Relaxed structures from a DFT study of a Si dangling bond (backed by three Si) near the interface of HfO2 on Si(001)

They can include metastable forms and reference structures, such as a clean host or a free molecule. Learned potentials proposed many of the starting structures, and made any amorphous part.

A reaction's end (H5Hf39O90Si104, charge +1), relaxed in r2SCAN:
238
Lattice="10.8885 0 0 0 10.8885 0 -0.3885 -0.5417 31.6355" pbc="T T T"
O 1.33 9.344 0.156
O 1.197 4.142 0.269
Si 7.641 8.373 0.376
Si 0.163 10.476 0.4
Si 5.361 10.702 0.422
Si 2.412 3.068 0.532
Si 10.875 5.184 0.648
Si 7.448 3.174 0.723
Si 5.83 4.968 0.718
Si 2.394 8.213 0.676
Si 1.241 1.309 1.669
Si 9.328 9.47 1.686
Si 6.539 1.331 1.829
Si 9.307 4.018 1.914
Si 3.978 4.099 1.92
Si 6.699 6.788 1.888
Si 3.93 9.492 1.87
Si 1.146 6.741 1.962
Si 8.016 -0.025 3.097
Si 10.73 2.596 3.132
Si 2.554 0.01 3.164
Si 5.285 8.118 3.217
Si 10.631 8.146 3.191
Si 5.222 2.65 3.271
Si 2.591 5.436 3.263
Si 8.056 5.464 3.283
Si 9.357 1.297 4.527
Si 1.193 4.009 4.516
Si 1.161 9.518 4.507
Si 6.669 9.51 4.514
Si 3.878 1.309 4.614
Si 6.632 4.056 4.56
Si 3.916 6.799 4.612
Si 9.386 6.797 4.642
Si 5.294 -0.048 5.905
Si 10.701 -0.043 5.908
Si 2.528 2.689 5.937
Si 8.008 2.682 5.892
Si 5.273 5.41 5.938
Si 10.761 5.392 5.914
Si 2.523 8.165 5.907
Si 7.989 8.162 5.93
Si 1.165 1.325 7.271
Si 6.643 1.326 7.272
Si 3.902 4.05 7.295
Si 9.37 4.045 7.253
Si 1.204 6.77 7.288
Si 6.637 6.789 7.275
Si 3.917 9.495 7.26
Si 9.352 9.499 7.298
Si 2.552 -0.029 8.598
Si 5.277 2.684 8.638
Si 10.713 2.694 8.631
Si 8.015 5.422 8.598
Si 5.263 8.13 8.631
Si 10.709 8.123 8.643
Si 7.991 -0.03 8.657
Si 2.558 5.419 8.665
Si 3.887 1.317 9.982
Si 9.36 1.346 9.997
Si 1.178 4.046 10.011
Si 6.657 4.079 9.958
Si 3.936 6.772 10.018
Si 9.352 6.753 10.008
Si 1.211 9.496 9.963
Si 6.611 9.487 10.009
Si -0.131 -0.018 11.315
Si 8.014 2.746 11.326
Si 2.56 8.149 11.34
Si 5.23 -0.035 11.355
Si 2.548 2.681 11.361
Si 5.303 5.395 11.359
Si 10.716 5.404 11.386
Si 7.952 8.085 11.36
Si 6.583 1.421 12.608
Si 9.369 9.493 12.592
Si 1.178 1.342 12.748
Si 3.944 4.018 12.703
Si 1.26 6.75 12.697
Si 9.351 4.062 12.774
Si 6.612 6.728 12.795
Si 3.882 9.483 12.755
Si 7.98 0.037 13.8
Si 10.696 8.088 13.953
Si 2.582 0.03 14.13
Si -0.146 2.722 14.142
Si 5.279 2.692 14.118
Si 2.643 5.387 14.069
Si 5.215 8.104 14.126
Si 7.975 5.362 14.192
Si 6.67 9.603 15.154
Si 9.189 1.359 15.284
Si 0.997 9.612 15.281
Si 9.425 6.768 15.411
Si 1.304 4.063 15.486
Si 3.969 1.32 15.56
Si 6.584 4.023 15.609
Si 3.956 6.678 15.595
Si 8.085 8.353 16.448
H 1.877 8.922 16.429
Si 10.239 -0.219 16.573
Si 0.237 5.775 16.695
Si 5.539 -0.012 16.754
Si 7.657 2.307 16.806
Si 2.038 7.336 16.778
Si 2.893 2.955 16.885
Si 5.14 5.187 17.113
O 9.162 9.495 17.194
O 6.619 1.112 17.332
O 6.952 7.649 17.328
O 4 4.024 17.55
O 4.973 9.893 17.948
O 10.561 0.441 18.03
H 8.376 2.836 17.989
O -0.071 5.347 18.209
H 2.183 7.757 18.188
O 2.311 2.301 18.254
O 5.707 5.757 18.534
Hf 5.965 8.001 19.058
Hf 9.22 10.23 19.336
O 7.718 8.974 19.397
Hf 0.994 1.4 19.483
O 1.667 10.285 19.517
O 3.9 7.9 19.579
Hf 3.674 10.017 19.719
O 10.563 2.83 19.797
O 8.567 6.138 19.845
O 8.082 0.905 19.888
O 4.334 1.072 19.923
O 5.982 3.02 20.034
Hf 10.097 4.846 20.002
Hf 3.95 3.177 20.249
O 10.114 8.735 20.309
O 2.485 4.561 20.49
Hf 6.831 4.951 20.471
O 5.498 9.728 20.612
O 8.504 3.772 20.696
O 10.487 0.37 20.792
Hf 6.246 0.899 20.782
O 6.514 7.125 20.754
O 2.093 1.977 21.072
O 4.819 5.061 21.072
Hf 3.341 6.624 21.159
Hf 8.384 7.849 21.185
Hf 9.21 1.998 21.411
Hf 0.858 9.578 21.489
O 0.354 5.284 21.551
O 1.527 7.647 21.582
O 2.943 10.079 21.632
O 7.648 9.893 21.873
O 7.304 1.936 22.198
O 4.058 2.878 22.261
Hf 1.663 3.82 22.303
O 4.423 7.687 22.336
O 9.145 6.352 22.415
O 6.906 4.943 22.511
O 5.239 0.458 22.643
O -0.219 2.833 22.566
Hf 3.194 0.862 22.77
Hf 5.712 9.123 22.768
O 3.04 5.444 22.943
O 10.2 8.744 22.857
Hf 0.168 6.772 23.012
Hf 5.022 4.538 23.25
O 7.43 7.971 23.247
O 1.084 -0.229 23.262
O 9.236 0.778 23.394
O 2.044 2.27 23.691
Hf 8.634 9.765 23.725
Hf 7.85 6.016 24.031
Hf 0.215 1.489 24.106
Hf 6.788 1.496 24.117
O 0.871 5.048 24.068
O 1.644 7.74 24.349
O 5.988 3.256 24.426
O 6.696 10.361 24.42
O 3.306 -0.248 24.505
O 5.74 6.008 24.52
O 9.941 6.666 24.843
O 4.983 8.606 24.759
Hf 2.625 6.006 24.967
O 3.676 4.255 25.101
O 8.557 4.428 25.221
Hf 1.661 9.581 25.287
O 5.138 1.336 25.6
O 0.264 2.872 25.552
O 8.88 9.628 25.711
O 0.732 0.408 25.803
O 8.01 1.523 25.768
Hf 10.527 4.814 25.781
O 7.664 7.058 25.846
Hf 4.783 10.28 25.917
Hf 5.688 7.269 26.108
Hf 4.401 3.005 26.416
O 3.672 6.851 26.495
O 1.421 5.677 26.559
Hf 9.42 7.781 26.584
O 0.361 8.713 26.742
O 3.058 9.499 26.801
Hf 7.813 3.299 26.862
O 5.955 4.202 26.903
O 6.241 9.21 27.055
Hf 8.024 -0.127 27.322
O 2.525 2.705 27.348
Hf 0.495 1.837 27.375
O 9.79 3.394 27.367
O 9.902 6.002 27.518
O 9.831 0.509 27.874
O 4.504 0.33 27.952
O 7.103 1.706 28.019
Hf 2.355 6.688 28.136
O 6.136 6.743 28.115
O 8.907 8.91 28.223
O 1.445 0.233 28.561
O 3.694 5.3 28.68
Hf -0.059 9.733 28.702
O 4.749 2.96 28.766
O 7.84 4.33 28.751
Hf 3.133 9.945 28.834
Hf 5.874 4.901 28.888
Hf 10.11 4.639 29.03
O 1.649 8.479 29.016
O 0.549 2.99 29.1
O 6.945 -0.436 29.199
Hf 2.526 3.633 29.16
O 1.218 5.384 29.191
O 4.38 8.436 29.234
Hf 6.367 8.487 29.186
Hf 5.648 1.175 29.287
O 7.491 7.35 30.486
O 10.211 10.251 30.523
O 4.423 -0.042 30.643
O 2.794 2.43 30.738
O 5.36 4.867 30.8
H 7.269 2.298 30.877
O 9.778 5.128 30.921
H 2.659 6.992 31.158
O 6.089 9.011 31.572

A reaction's end (H5Hf39O90Si104, charge +1), relaxed in r2SCAN:
238
Lattice="10.8885 0 0 0 10.8885 0 -0.3885 -0.5417 31.6355" pbc="T T T"
O 1.314 9.341 0.147
O 1.194 4.146 0.253
Si 7.626 8.363 0.368
Si 0.15 10.475 0.403
Si 5.342 10.691 0.413
Si 2.398 3.062 0.538
Si 10.866 5.178 0.649
Si 7.437 3.167 0.719
Si 5.82 4.961 0.719
Si 2.377 8.21 0.674
Si 1.229 1.305 1.674
Si 9.313 9.464 1.679
Si 6.526 1.321 1.819
Si 9.299 4.009 1.911
Si 3.967 4.095 1.92
Si 6.689 6.782 1.887
Si 3.916 9.486 1.868
Si 1.135 6.737 1.961
Si 8.003 -0.032 3.094
Si 10.72 2.592 3.138
Si 2.546 0.005 3.166
Si 5.276 8.113 3.217
Si 10.619 8.142 3.188
Si 5.213 2.643 3.267
Si 2.581 5.433 3.264
Si 8.049 5.457 3.281
Si 9.347 1.289 4.527
Si 1.186 4.005 4.52
Si 1.15 9.511 4.506
Si 6.66 9.505 4.515
Si 3.872 1.304 4.616
Si 6.625 4.049 4.558
Si 3.908 6.794 4.613
Si 9.379 6.792 4.642
Si 5.288 -0.053 5.907
Si 10.694 -0.048 5.91
Si 2.523 2.684 5.94
Si 8.001 2.677 5.893
Si 5.267 5.403 5.938
Si 10.755 5.389 5.917
Si 2.514 8.159 5.907
Si 7.984 8.157 5.931
Si 1.159 1.32 7.275
Si 6.638 1.319 7.276
Si 3.899 4.044 7.3
Si 9.365 4.04 7.253
Si 1.201 6.763 7.293
Si 6.631 6.784 7.275
Si 3.906 9.491 7.26
Si 9.349 9.492 7.302
Si 2.548 -0.032 8.605
Si 5.275 2.677 8.644
Si 10.71 2.692 8.633
Si 8.011 5.417 8.599
Si 5.253 8.125 8.627
Si 10.71 8.119 8.648
Si 7.989 -0.036 8.66
Si 2.556 5.411 8.672
Si 3.884 1.314 9.994
Si 9.362 1.342 9.999
Si 1.178 4.037 10.019
Si 6.658 4.072 9.963
Si 9.352 6.746 10.008
Si 3.935 6.767 10.023
Si 1.213 9.491 9.974
Si 6.599 9.481 10.003
Si -0.13 -0.016 11.321
Si 8.019 2.742 11.332
Si 7.941 8.079 11.343
Si 5.229 -0.042 11.362
Si 2.541 2.671 11.38
Si 5.304 5.387 11.364
Si 10.72 5.402 11.39
Si 2.567 8.143 11.351
Si 6.582 1.421 12.614
Si 9.35 9.488 12.565
Si 3.937 4.024 12.715
Si 1.245 6.763 12.708
Si 1.192 1.318 12.776
Si 9.366 4.052 12.781
Si 6.623 6.717 12.791
Si 3.889 9.48 12.771
Si 7.989 0.039 13.795
Si 10.689 8.143 13.93
Si 5.275 2.69 14.124
Si 2.641 5.402 14.086
Si 5.226 8.08 14.125
Si 2.554 -0.028 14.168
Si -0.127 2.717 14.155
Si 7.993 5.359 14.192
Si 6.696 9.58 15.141
Si 9.235 1.318 15.291
Si 9.477 6.754 15.384
Si 1.119 9.433 15.391
Si 1.316 4.069 15.512
Si 3.969 1.296 15.556
Si 6.599 4.013 15.605
Si 3.935 6.713 15.622
Si 8.156 8.346 16.412
Si 10.343 -0.274 16.541
Si 1.95 7.593 16.573
Si 5.556 -0.034 16.731
Si 0.324 5.837 16.7
Si 7.677 2.275 16.789
Si 2.927 2.955 16.89
Si 5.15 5.2 17.099
O 9.21 9.488 17.194
O 6.636 1.081 17.336
O 7.05 7.652 17.346
O 4.034 4.023 17.576
O 4.988 9.857 17.945
O 10.607 0.445 18.006
H 8.377 2.815 17.981
H 2.023 8.059 17.993
O -0.002 5.442 18.235
O 2.369 2.313 18.289
O 5.719 5.791 18.524
H 3.272 7.619 18.703
Hf 6.036 8.034 19.005
Hf 9.261 10.25 19.291
O 7.729 9.02 19.41
Hf 0.993 1.424 19.454
O 3.82 7.833 19.486
O 1.682 10.304 19.52
Hf 3.692 10.145 19.693
O 10.588 2.87 19.793
O 8.11 0.911 19.88
O 4.374 1.104 19.904
O 8.588 6.18 19.856
O 5.991 3.036 20.048
Hf 10.126 4.889 19.979
Hf 3.96 3.197 20.233
O 10.118 8.762 20.305
O 2.475 4.564 20.502
Hf 6.832 4.973 20.451
O 5.45 9.683 20.578
O 8.516 3.802 20.661
O 6.517 7.148 20.72
O 10.499 0.396 20.774
Hf 6.291 0.882 20.788
O 2.1 1.97 21.068
O 4.814 5.068 21.068
Hf 3.277 6.547 21.249
Hf 8.388 7.862 21.174
Hf 9.217 2.031 21.38
Hf 0.865 9.601 21.477
O 0.358 5.3 21.562
O 1.517 7.664 21.593
O 2.963 10.099 21.614
O 7.564 9.955 21.889
O 7.317 1.952 22.179
O 4.05 2.885 22.26
Hf 1.642 3.795 22.305
O 4.411 7.693 22.263
O 9.14 6.372 22.421
O 6.907 4.97 22.491
O 5.239 0.463 22.623
O -0.225 2.833 22.567
Hf 3.191 0.874 22.774
O 10.176 8.762 22.848
Hf 5.684 9.136 22.766
O 3.032 5.429 22.966
Hf 0.156 6.783 23.029
O 1.084 -0.223 23.248
O 7.414 7.99 23.223
Hf 5.045 4.519 23.257
O 9.215 0.779 23.398
O 2.029 2.271 23.698
Hf 8.607 9.766 23.724
Hf 7.842 6.028 24.027
Hf 0.198 1.479 24.11
Hf 6.806 1.498 24.104
O 0.86 5.045 24.076
O 6.061 3.272 24.395
O 1.649 7.726 24.358
O 6.66 10.367 24.444
O 3.302 -0.246 24.495
O 5.728 6.015 24.51
O 4.957 8.602 24.741
O 9.935 6.673 24.847
Hf 2.614 5.981 25
O 3.691 4.238 25.117
O 8.547 4.444 25.22
Hf 1.661 9.573 25.294
O 5.121 1.367 25.575
O 0.244 2.867 25.55
O 8.864 9.635 25.702
O 0.728 0.405 25.798
O 8.006 1.524 25.767
Hf 10.512 4.813 25.787
O 7.649 7.079 25.83
Hf 4.788 10.296 25.898
Hf 5.672 7.277 26.106
Hf 4.367 2.986 26.466
O 3.661 6.848 26.505
O 1.411 5.666 26.58
Hf 9.41 7.787 26.586
O 0.349 8.717 26.732
O 3.058 9.506 26.79
Hf 7.792 3.301 26.853
O 5.933 4.191 26.903
O 6.216 9.207 27.048
Hf 8.013 -0.126 27.324
Hf 0.474 1.84 27.378
O 2.495 2.71 27.369
O 9.772 3.4 27.361
O 9.884 6.009 27.517
O 4.493 0.349 27.936
O 9.817 0.513 27.873
O 7.088 1.704 28.015
O 6.124 6.741 28.107
Hf 2.354 6.692 28.162
O 8.899 8.919 28.217
O 1.433 0.237 28.552
O 7.826 4.33 28.743
O 3.679 5.292 28.693
Hf -0.07 9.739 28.711
O 4.734 2.957 28.771
Hf 3.125 9.954 28.826
Hf 5.861 4.901 28.891
Hf 10.083 4.644 29.033
O 1.634 8.49 29.011
O 0.519 2.994 29.103
O 6.925 -0.443 29.189
Hf 2.491 3.638 29.186
O 1.199 5.392 29.202
O 4.344 8.414 29.207
Hf 6.337 8.48 29.19
Hf 5.64 1.174 29.292
O 7.472 7.342 30.472
O 10.201 10.259 30.523
O 4.406 -0.063 30.62
O 2.777 2.414 30.739
O 5.357 4.865 30.799
H 7.246 2.293 30.867
O 9.761 5.125 30.922
H 2.642 6.995 31.15
O 6.065 8.996 31.547

A reaction's end (H5Hf39O90Si104, charge +1), relaxed in r2SCAN:
238
Lattice="10.8885 0 0 0 10.8885 0 -0.3885 -0.5417 31.6355" pbc="T T T"
O 1.331 9.35 0.156
O 1.197 4.147 0.269
Si 7.64 8.378 0.377
Si 0.162 10.48 0.399
Si 5.359 10.705 0.422
Si 2.411 3.072 0.533
Si 10.874 5.188 0.647
Si 7.449 3.177 0.724
Si 5.831 4.971 0.718
Si 2.394 8.217 0.678
Si 1.24 1.313 1.67
Si 9.327 9.475 1.686
Si 6.538 1.335 1.83
Si 9.307 4.022 1.915
Si 3.977 4.104 1.921
Si 6.699 6.792 1.889
Si 3.929 9.497 1.871
Si 1.144 6.746 1.962
Si 8.015 -0.02 3.098
Si 10.73 2.601 3.134
Si 2.554 0.014 3.165
Si 5.286 8.122 3.218
Si 10.63 8.151 3.191
Si 5.221 2.655 3.272
Si 2.59 5.442 3.264
Si 8.055 5.468 3.285
Si 9.357 1.302 4.529
Si 1.193 4.015 4.519
Si 1.159 9.522 4.508
Si 6.668 9.516 4.515
Si 3.878 1.314 4.616
Si 6.631 4.061 4.561
Si 3.916 6.805 4.613
Si 9.386 6.803 4.644
Si 5.294 -0.042 5.906
Si 10.701 -0.037 5.911
Si 2.528 2.695 5.939
Si 8.008 2.688 5.894
Si 5.273 5.415 5.939
Si 10.761 5.398 5.916
Si 2.522 8.17 5.908
Si 7.99 8.168 5.931
Si 1.163 1.333 7.275
Si 6.644 1.33 7.274
Si 3.904 4.054 7.298
Si 9.37 4.051 7.255
Si 1.207 6.773 7.291
Si 6.635 6.796 7.275
Si 3.911 9.505 7.262
Si 9.354 9.504 7.3
Si 2.552 -0.015 8.607
Si 5.278 2.688 8.642
Si 10.713 2.702 8.636
Si 8.015 5.43 8.598
Si 5.255 8.137 8.627
Si 10.717 8.131 8.643
Si 7.993 -0.025 8.66
Si 2.559 5.418 8.671
Si 3.886 1.333 9.997
Si 9.363 1.352 10.001
Si 1.181 4.045 10.023
Si 6.659 4.083 9.958
Si 3.934 6.779 10.02
Si 9.361 6.758 10.002
Si 1.212 9.507 9.969
Si 6.6 9.494 10
Si -0.129 -0.007 11.325
Si 8.016 2.752 11.329
Si 7.956 8.098 11.332
Si 2.562 8.156 11.343
Si 5.229 -0.028 11.36
Si 2.542 2.685 11.392
Si 5.303 5.4 11.358
Si 10.72 5.41 11.39
Si 6.579 1.432 12.611
Si 9.35 9.502 12.574
Si 3.942 4.046 12.724
Si 1.228 6.793 12.703
Si 1.196 1.317 12.786
Si 9.368 4.054 12.776
Si 6.651 6.715 12.767
Si 3.878 9.491 12.761
Si 7.99 0.059 13.798
Si 10.668 8.145 13.949
Si 5.267 2.692 14.123
Si 2.609 5.43 14.084
Si 5.28 8.125 14.077
Si 2.562 -0.028 14.186
Si -0.13 2.72 14.154
Si 7.999 5.359 14.19
Si 6.698 9.616 15.157
Si 9.228 1.335 15.301
Si 9.439 6.77 15.409
Si 1.071 9.465 15.402
Si 1.316 4.076 15.502
Si 4.126 6.608 15.505
Si 3.965 1.307 15.562
Si 6.614 3.998 15.591
H 3.255 7.567 16.515
Si 8.094 8.345 16.451
Si 10.292 -0.264 16.566
Si 0.264 5.78 16.715
Si 5.543 -0.011 16.754
Si 7.684 2.285 16.805
Si 1.665 7.708 16.813
Si 2.906 2.951 16.89
Si 5.196 5.146 17.125
O 9.175 9.48 17.201
O 6.634 1.103 17.332
O 6.943 7.654 17.323
O 4.027 4.018 17.539
O 4.975 9.89 17.943
O 10.574 0.429 18.025
H 8.376 2.841 17.992
O -0.062 5.338 18.221
H 1.86 8.093 18.228
O 2.325 2.316 18.267
O 5.741 5.737 18.537
Hf 5.967 8.003 19.06
Hf 9.225 10.231 19.325
O 7.719 8.974 19.398
Hf 0.993 1.401 19.479
O 3.888 7.882 19.544
O 1.667 10.294 19.533
Hf 3.671 10.006 19.713
O 10.559 2.827 19.797
O 8.571 6.137 19.845
O 8.083 0.901 19.886
O 4.336 1.06 19.924
O 5.98 3.012 20.035
Hf 10.096 4.842 20.009
Hf 3.95 3.165 20.252
O 10.115 8.735 20.302
O 2.485 4.554 20.489
Hf 6.833 4.945 20.473
O 5.492 9.71 20.603
O 8.503 3.768 20.701
O 10.485 0.369 20.79
Hf 6.248 0.883 20.782
O 6.517 7.12 20.752
O 2.093 1.97 21.074
O 4.817 5.056 21.066
Hf 3.332 6.614 21.143
Hf 8.386 7.848 21.181
Hf 9.208 1.991 21.412
Hf 0.857 9.578 21.488
O 0.357 5.281 21.553
O 1.523 7.645 21.575
O 2.947 10.067 21.633
O 7.631 9.898 21.875
O 7.3 1.929 22.197
O 4.056 2.873 22.263
Hf 1.664 3.815 22.304
O 4.419 7.678 22.317
O 9.144 6.348 22.412
O 6.904 4.94 22.512
O 5.235 0.448 22.639
O -0.22 2.83 22.566
Hf 3.191 0.855 22.767
O 10.19 8.741 22.849
Hf 5.703 9.113 22.765
O 3.037 5.443 22.938
Hf 0.166 6.77 23.011
Hf 5.019 4.538 23.247
O 7.427 7.969 23.243
O 1.083 -0.233 23.261
O 9.236 0.772 23.391
O 2.043 2.264 23.692
Hf 8.625 9.763 23.723
Hf 7.848 6.014 24.029
Hf 0.213 1.486 24.105
Hf 6.782 1.494 24.116
O 0.87 5.046 24.068
O 1.64 7.739 24.345
O 5.982 3.254 24.425
O 6.689 10.359 24.426
O 3.304 -0.253 24.504
O 5.738 6.005 24.518
O 9.94 6.664 24.841
O 4.977 8.599 24.754
Hf 2.622 6.006 24.963
O 3.672 4.255 25.097
O 8.555 4.427 25.22
Hf 1.66 9.579 25.286
O 5.132 1.334 25.598
O 0.262 2.87 25.551
O 8.878 9.626 25.707
O 0.732 0.406 25.802
O 8.007 1.523 25.764
Hf 10.526 4.812 25.78
O 7.662 7.057 25.843
Hf 4.783 10.276 25.912
Hf 5.686 7.265 26.107
Hf 4.398 3.004 26.411
O 3.671 6.848 26.493
O 1.419 5.677 26.557
Hf 9.419 7.78 26.582
O 0.359 8.712 26.741
O 3.057 9.495 26.799
Hf 7.811 3.297 26.86
O 5.953 4.199 26.901
O 6.236 9.205 27.052
Hf 8.023 -0.128 27.319
O 2.524 2.704 27.346
Hf 0.494 1.836 27.373
O 9.788 3.393 27.366
O 9.9 6 27.516
O 4.503 0.327 27.948
O 9.83 0.508 27.871
O 7.102 1.703 28.016
Hf 2.354 6.686 28.134
O 6.135 6.74 28.114
O 8.906 8.91 28.22
O 1.443 0.232 28.559
O 7.838 4.328 28.75
O 3.692 5.298 28.679
Hf -0.061 9.732 28.701
O 4.748 2.958 28.766
Hf 3.131 9.943 28.83
Hf 5.871 4.898 28.887
Hf 10.108 4.637 29.029
O 1.647 8.477 29.014
O 0.548 2.988 29.099
O 6.943 -0.439 29.195
Hf 2.524 3.632 29.159
O 1.216 5.382 29.189
O 4.378 8.434 29.234
Hf 6.364 8.485 29.185
Hf 5.646 1.173 29.283
O 7.491 7.354 30.486
O 10.21 10.252 30.521
O 4.423 -0.041 30.641
O 2.793 2.432 30.74
O 5.361 4.868 30.8
H 7.27 2.299 30.879
O 9.777 5.129 30.919
H 2.66 6.997 31.16
O 6.087 9.014 31.572

A reaction's end (H5Hf39O90Si104, charge +1), relaxed in r2SCAN:
238
Lattice="10.8885 0 0 0 10.8885 0 -0.3885 -0.5417 31.6355" pbc="T T T"
O 1.321 9.348 0.156
O 1.189 4.145 0.269
Si 7.635 8.377 0.38
Si 0.155 10.483 0.399
Si 5.352 10.702 0.42
Si 2.405 3.073 0.535
Si 10.868 5.188 0.647
Si 7.44 3.178 0.723
Si 5.824 4.972 0.718
Si 2.385 8.217 0.677
Si 1.232 1.315 1.669
Si 9.319 9.478 1.685
Si 6.529 1.335 1.826
Si 9.298 4.024 1.912
Si 3.969 4.108 1.92
Si 6.689 6.793 1.889
Si 3.92 9.498 1.87
Si 1.136 6.747 1.962
Si 8.005 -0.018 3.096
Si 10.72 2.603 3.132
Si 2.545 0.016 3.163
Si 5.275 8.124 3.217
Si 10.621 8.153 3.188
Si 5.212 2.657 3.268
Si 2.581 5.444 3.263
Si 8.046 5.469 3.282
Si 9.346 1.305 4.526
Si 1.182 4.018 4.516
Si 1.149 9.525 4.505
Si 6.657 9.519 4.512
Si 3.867 1.317 4.612
Si 6.621 4.063 4.558
Si 3.904 6.808 4.612
Si 9.374 6.806 4.638
Si 5.282 -0.039 5.902
Si 10.69 -0.035 5.907
Si 2.517 2.697 5.935
Si 7.996 2.691 5.89
Si 5.261 5.417 5.936
Si 10.748 5.402 5.911
Si 2.51 8.173 5.906
Si 7.978 8.171 5.926
Si 9.358 4.056 7.249
Si 1.154 1.334 7.27
Si 6.629 1.335 7.27
Si 3.89 4.058 7.294
Si 1.19 6.779 7.287
Si 6.624 6.8 7.269
Si 3.9 9.508 7.257
Si 9.34 9.508 7.295
Si 2.541 -0.015 8.603
Si 5.262 2.691 8.638
Si 10.702 2.706 8.625
Si 8.002 5.433 8.592
Si 5.245 8.14 8.62
Si 10.699 8.137 8.642
Si 7.978 -0.022 8.652
Si 2.541 5.423 8.661
Si 3.873 1.331 9.994
Si 9.349 1.358 9.987
Si 1.167 4.047 10.013
Si 6.644 4.09 9.951
Si 3.915 6.785 10.006
Si 9.342 6.763 9.999
Si 1.198 9.512 9.969
Si 6.586 9.5 9.997
Si 10.747 0.011 11.317
Si 8 2.752 11.315
Si 5.274 5.4 11.341
Si 7.933 8.099 11.332
Si 2.552 8.161 11.339
Si 5.215 -0.028 11.361
Si 2.528 2.687 11.382
Si 10.707 5.415 11.376
Si 6.572 1.435 12.607
Si 9.334 9.516 12.558
Si 3.926 4.04 12.714
Si 1.244 6.76 12.69
Si 1.176 1.341 12.786
Si 9.35 4.06 12.757
Si 6.58 6.749 12.755
Si 3.862 9.497 12.766
Si 7.981 0.065 13.799
Si -0.165 8.18 13.898
Si 5.259 2.696 14.118
Si 7.909 5.33 14.126
Si 2.647 5.434 14.087
Si 5.204 8.105 14.119
Si 2.53 -0.019 14.177
Si -0.165 2.735 14.162
Si 6.622 9.656 15.128
Si 9.238 6.933 15.174
Si 9.219 1.331 15.312
Si 1.094 9.44 15.418
Si 1.338 4.059 15.487
Si 3.95 1.308 15.552
Si 6.568 4.021 15.61
Si 3.942 6.737 15.629
H 10.056 6.132 16.257
Si 8.02 8.431 16.437
Si 10.306 -0.276 16.567
Si 2.051 7.704 16.666
Si 5.518 0.01 16.76
Si 7.665 2.301 16.802
Si 2.918 2.945 16.887
Si 0.658 5.789 16.9
Si 5.135 5.21 17.114
O 9.156 9.489 17.186
O 6.612 1.123 17.333
O 6.946 7.655 17.324
O 4.01 4.03 17.549
O 10.583 0.413 18.028
H 8.364 2.851 17.989
O 4.978 9.899 17.952
H 2.223 8.154 18.062
O 2.326 2.304 18.259
O 0.184 5.42 18.364
O 5.725 5.755 18.536
Hf 5.974 7.99 19.068
Hf 9.231 10.229 19.327
O 7.73 8.967 19.397
Hf 1.001 1.4 19.483
O 1.677 10.294 19.543
O 3.911 7.881 19.584
Hf 3.68 10 19.716
O 10.568 2.835 19.784
O 8.601 6.121 19.815
O 8.093 0.9 19.885
O 4.344 1.058 19.936
O 5.996 3.009 20.038
Hf 10.124 4.845 20.056
Hf 3.965 3.165 20.254
O 10.129 8.735 20.303
O 2.502 4.549 20.507
Hf 6.85 4.938 20.469
O 5.507 9.708 20.61
O 8.522 3.769 20.728
O 6.547 7.105 20.75
O 10.493 0.368 20.79
Hf 6.258 0.879 20.783
O 2.101 1.965 21.078
O 4.836 5.05 21.071
Hf 3.346 6.607 21.157
Hf 8.406 7.849 21.18
Hf 9.219 1.985 21.418
Hf 0.87 9.572 21.488
O 0.383 5.268 21.59
O 1.536 7.64 21.587
O 2.962 10.057 21.639
O 7.655 9.886 21.872
O 7.312 1.918 22.199
O 4.062 2.872 22.269
Hf 1.695 3.802 22.324
O 4.445 7.663 22.331
O 9.163 6.339 22.398
O 6.919 4.939 22.512
O 5.249 0.444 22.644
O -0.198 2.818 22.565
Hf 3.206 0.846 22.768
Hf 5.719 9.107 22.768
O 10.203 8.734 22.852
O 3.058 5.438 22.952
Hf 0.185 6.769 23.025
O 7.445 7.962 23.244
O 1.093 -0.24 23.262
Hf 5.038 4.534 23.251
O 9.246 0.769 23.395
O 2.06 2.25 23.705
Hf 8.64 9.756 23.727
Hf 7.864 6.01 24.028
Hf 0.225 1.478 24.109
Hf 6.795 1.486 24.118
O 0.889 5.039 24.085
O 6.004 3.248 24.425
O 1.655 7.731 24.355
O 6.705 10.35 24.423
O 3.316 -0.263 24.505
O 5.757 5.997 24.524
O 9.95 6.659 24.842
O 4.992 8.594 24.759
Hf 2.639 5.997 24.977
O 3.688 4.246 25.107
O 8.569 4.423 25.222
Hf 1.671 9.573 25.291
O 5.143 1.327 25.597
O 0.271 2.863 25.554
O 8.891 9.622 25.712
O 0.742 0.4 25.806
O 8.018 1.515 25.768
Hf 10.539 4.807 25.786
O 7.676 7.054 25.843
Hf 4.792 10.27 25.916
Hf 5.701 7.26 26.11
Hf 4.407 2.992 26.421
O 3.686 6.845 26.501
O 1.433 5.674 26.569
Hf 9.43 7.776 26.588
O 0.369 8.707 26.745
O 3.066 9.492 26.803
Hf 7.822 3.292 26.86
O 5.962 4.191 26.905
O 6.248 9.201 27.056
Hf 8.032 -0.134 27.323
Hf 0.502 1.831 27.377
O 2.532 2.698 27.351
O 9.798 3.389 27.369
O 9.911 5.996 27.519
O 4.512 0.325 27.95
O 9.839 0.504 27.874
O 7.11 1.698 28.019
Hf 2.369 6.686 28.144
O 6.148 6.735 28.116
O 8.917 8.905 28.223
O 1.452 0.229 28.563
O 3.704 5.293 28.682
Hf -0.052 9.729 28.707
O 4.756 2.952 28.772
O 7.848 4.322 28.751
Hf 3.139 9.942 28.836
Hf 5.882 4.893 28.889
Hf 10.119 4.635 29.032
O 1.654 8.478 29.021
O 0.556 2.986 29.101
O 6.95 -0.445 29.2
Hf 2.532 3.63 29.163
O 1.228 5.381 29.197
O 4.378 8.421 29.228
Hf 6.366 8.48 29.187
Hf 5.657 1.168 29.287
O 7.491 7.351 30.491
O 10.208 10.257 30.521
O 4.418 -0.05 30.636
O 2.793 2.431 30.745
O 5.364 4.87 30.8
H 7.261 2.301 30.877
O 9.775 5.133 30.918
H 2.652 6.997 31.16
O 6.08 9.01 31.572
